Relaxed crystal structures

CoNi2Pt7 (P2/m), relaxed in r2SCAN:
{"group": "P2/m", "cell": {"a": 4.699, "b": 2.728, "c": 11.178, "beta": 97.23}, "sites": [["Co", "1a", 0, 0, 0], ["Pt", "1e", 0.5, 0.5, 0], ["Ni", "2m", 0.4054, 0, 0.1948], ["Pt", "2n", 0.9103, 0.5, 0.1877], ["Pt", "2m", 0.8023, 0, 0.3948], ["Pt", "2n", 0.305, 0.5, 0.389]]}

Co2Ni3Pt9 (P2/m), relaxed in r2SCAN:
{"group": "P2/m", "cell": {"a": 4.644, "b": 2.725, "c": 15.576, "beta": 97.25}, "sites": [["Ni", "1a", 0, 0, 0], ["Pt", "1e", 0.5, 0.5, 0], ["Ni", "2m", 0.6997, 0, 0.1386], ["Pt", "2n", 0.206, 0.5, 0.1395], ["Co", "2m", 0.4044, 0, 0.2804], ["Pt", "2n", 0.8939, 0.5, 0.2734], ["Pt", "2m", 0.1325, 0, 0.4217], ["Pt", "2n", 0.6297, 0.5, 0.4217]]}

Co3Ni3Pt8 (C2/m), relaxed in r2SCAN:
{"group": "C2/m", "cell": {"a": 9.238, "b": 5.407, "c": 15.437, "beta": 97.23}, "sites": [["Pt", "2a", 0, 0, 0], ["Pt", "2b", 0, 0.5, 0], ["Ni", "4e", 0.25, 0.25, 0], ["Ni", "8j", 0.0996, 0.2458, 0.1415], ["Pt", "4i", 0.8522, 0, 0.14], ["Pt", "4i", 0.348, 0, 0.1423], ["Co", "8j", 0.9568, 0.2492, 0.2792], ["Co", "4i", 0.2026, 0, 0.277], ["Pt", "4i", 0.6995, 0, 0.2745], ["Pt", "8j", 0.8178, 0.2515, 0.4196], ["Pt", "4i", 0.0668, 0, 0.4182], ["Pt", "4i", 0.567, 0, 0.4219]]}

Co2Ni2Pt5 (C2/m), relaxed in r2SCAN:
{"group": "C2/m", "cell": {"a": 9.193, "b": 5.402, "c": 19.7, "beta": 91.87}, "sites": [["Pt", "2a", 0, 0, 0], ["Pt", "2b", 0, 0.5, 0], ["Co", "4e", 0.25, 0.25, 0], ["Ni", "8j", 0.082, 0.2495, 0.1084], ["Pt", "4i", 0.8316, 0, 0.1102], ["Pt", "4i", 0.3313, 0, 0.1094], ["Ni", "8j", 0.9074, 0.2447, 0.2207], ["Pt", "4i", 0.6594, 0, 0.2182], ["Pt", "4i", 0.1557, 0, 0.22], ["Co", "8j", 0.7419, 0.2491, 0.3275], ["Co", "4i", 0.991, 0, 0.3265], ["Pt", "4i", 0.487, 0, 0.3234], ["Pt", "8j", 0.581, 0.2515, 0.4372], ["Pt", "4i", 0.8306, 0, 0.4367], ["Pt", "4i", 0.3297, 0, 0.4378]]}

Co2Ni2Pt5 (I4/mmm), relaxed in r2SCAN:
{"group": "I4/mmm", "cell": {"a": 2.702, "c": 33.206}, "sites": [["Pt", "2a", 0, 0, 0], ["Pt", "4e", 0, 0, 0.1085], ["Pt", "4e", 0, 0, 0.218], ["Co", "4e", 0, 0, 0.3361], ["Ni", "4e", 0, 0, 0.4462]]}

Co2Ni2Pt5 (P4/mmm), relaxed in r2SCAN:
{"group": "P4/mmm", "cell": {"a": 8.143, "c": 3.679}, "sites": [["Pt", "1a", 0, 0, 0], ["Co", "4l", 0.3378, 0, 0], ["Ni", "4j", 0.3336, 0.3336, 0], ["Pt", "1d", 0.5, 0.5, 0.5], ["Pt", "4k", 0.1718, 0.1718, 0.5], ["Pt", "4o", 0.1689, 0.5, 0.5]]}

Co4Ni5Pt9 (Cmmm), relaxed in r2SCAN:
{"group": "Cmmm", "cell": {"a": 3.794, "b": 33.057, "c": 3.793}, "sites": [["Pt", "2a", 0, 0, 0], ["Ni", "2c", 0.5, 0, 0.5], ["Ni", "4i", 0, 0.4484, 0], ["Ni", "4j", 0, 0.0516, 0.5], ["Pt", "4i", 0, 0.1071, 0], ["Pt", "4j", 0, 0.3931, 0.5], ["Co", "4i", 0, 0.3372, 0], ["Co", "4j", 0, 0.1628, 0.5], ["Pt", "4i", 0, 0.2176, 0], ["Pt", "4j", 0, 0.2824, 0.5]]}

Co2Ni3Pt6 (I4/mmm), relaxed in PBEsol:
{"group": "I4/mmm", "cell": {"a": 2.681, "c": 40.085}, "sites": [["Ni", "2a", 0, 0, 0], ["Co", "4e", 0, 0, 0.0898], ["Ni", "4e", 0, 0, 0.18], ["Pt", "4e", 0, 0, 0.2758], ["Pt", "4e", 0, 0, 0.3653], ["Pt", "4e", 0, 0, 0.4548]]}

Co4Ni3Pt8 (I4/mmm), relaxed in PBEsol:
{"group": "I4/mmm", "cell": {"a": 2.676, "c": 54.69}, "sites": [["Ni", "2a", 0, 0, 0], ["Co", "4e", 0, 0, 0.066], ["Ni", "4e", 0, 0, 0.1321], ["Co", "4e", 0, 0, 0.1981], ["Pt", "4e", 0, 0, 0.2693], ["Pt", "4e", 0, 0, 0.3347], ["Pt", "4e", 0, 0, 0.4012], ["Pt", "4e", 0, 0, 0.4668]]}

Co5Ni3Pt7 (Cmmm), relaxed in r2SCAN:
{"group": "Cmmm", "cell": {"a": 3.769, "b": 55.241, "c": 3.774}, "sites": [["Co", "2a", 0, 0, 0], ["Co", "2c", 0.5, 0, 0.5], ["Pt", "4i", 0, 0.4662, 0], ["Pt", "4j", 0, 0.0339, 0.5], ["Co", "4i", 0, 0.0676, 0], ["Co", "4j", 0, 0.4324, 0.5], ["Pt", "4i", 0, 0.4007, 0], ["Ni", "4j", 0, 0.099, 0.5], ["Ni", "4i", 0, 0.1308, 0], ["Ni", "4j", 0, 0.3692, 0.5], ["Pt", "4i", 0, 0.3359, 0], ["Pt", "4j", 0, 0.1641, 0.5], ["Co", "4i", 0, 0.1976, 0], ["Co", "4j", 0, 0.3025, 0.5], ["Pt", "4i", 0, 0.2695, 0], ["Pt", "4j", 0, 0.2305, 0.5]]}

Co5Ni3Pt7 (I4mm), relaxed in r2SCAN:
{"group": "I4mm", "cell": {"a": 2.677, "c": 54.756}, "sites": [["Ni", "2a", 0, 0, 0], ["Co", "2a", 0, 0, 0.0672], ["Co", "2a", 0, 0, 0.1353], ["Ni", "2a", 0, 0, 0.2023], ["Co", "2a", 0, 0, 0.2693], ["Co", "2a", 0, 0, 0.3373], ["Ni", "2a", 0, 0, 0.4043], ["Co", "2a", 0, 0, 0.4711], ["Pt", "2a", 0, 0, 0.5338], ["Pt", "2a", 0, 0, 0.6013], ["Pt", "2a", 0, 0, 0.6687], ["Pt", "2a", 0, 0, 0.7359], ["Pt", "2a", 0, 0, 0.8033], ["Pt", "2a", 0, 0, 0.8707], ["Pt", "2a", 0, 0, 0.9378]]}

Co5Ni3Pt7 (Cmmm), relaxed in r2SCAN:
{"group": "Cmmm", "cell": {"a": 18.96, "b": 11.357, "c": 3.67}, "sites": [["Ni", "2a", 0, 0, 0], ["Pt", "4g", 0.1995, 0, 0], ["Pt", "4g", 0.4, 0, 0], ["Pt", "4i", 0, 0.3329, 0], ["Pt", "8p", 0.1994, 0.3331, 0], ["Pt", "8p", 0.4027, 0.3383, 0], ["Ni", "4h", 0.0949, 0, 0.5], ["Ni", "4h", 0.299, 0, 0.5], ["Ni", "2c", 0.5, 0, 0.5], ["Co", "4j", 0, 0.1641, 0.5], ["Co", "8q", 0.1986, 0.1687, 0.5], ["Co", "8q", 0.3999, 0.1726, 0.5]]}
